Relaxed structures from a DFT study of the gas-phase reaction CH3C(O)OH + cyclo[OSiH2OSiH2OSiH2] → CH3C(O)OSiH2OSiH2OSiH2OH; second reactant: a molecular model of a siloxane ring of three Si, surface modeled: silica

They can include metastable forms and fragments. Learned potentials proposed many of the starting structures.

A free molecule (2 C, 10 H, 5 O and 3 Si atoms, singlet), relaxed in ωB97X-D3(BJ):
20
pbc="F F F"
C -1.442 -0.788 2.188
H -1.625 0.248 2.511
H -0.624 -1.226 2.771
H -2.371 -1.355 2.346
C -1.099 -0.791 0.727
O -0.063 -1.22 0.253
O -2.047 -0.26 -0.053
Si -1.78 -0.204 -1.727
H -3.015 0.421 -2.234
H -1.6 -1.585 -2.217
O -0.515 0.74 -2.082
Si 1.131 0.703 -2.104
H 1.555 1.547 -3.24
H 1.579 -0.699 -2.265
O 1.736 1.355 -0.747
Si 2.016 1.119 0.849
H 0.759 1.47 1.565
H 3.124 2.005 1.259
O 2.481 -0.411 1.196
H 1.799 -1.072 1.006

The reactants' complex (2 C, 10 H, 5 O and 3 Si atoms, singlet), relaxed in ωB97X-D3(BJ):
20
pbc="F F F"
C 1.751 -1.535 2.41
H 2.67 -1.012 2.711
H 1.012 -1.5 3.219
H 2.021 -2.578 2.188
C 1.186 -0.889 1.174
O 0.075 -0.41 1.086
O 2.057 -0.897 0.153
H 1.625 -0.459 -0.608
O -2.198 -0.224 -1.115
Si -2.482 1.051 -0.118
H -2.595 0.611 1.285
H -3.728 1.715 -0.564
O -1.242 2.113 -0.305
Si 0.22 1.949 -1.01
H 1.31 2.052 -0.016
H 0.368 2.989 -2.052
O 0.323 0.465 -1.739
Si -0.858 -0.683 -1.923
H -0.335 -1.968 -1.413
H -1.181 -0.789 -3.364
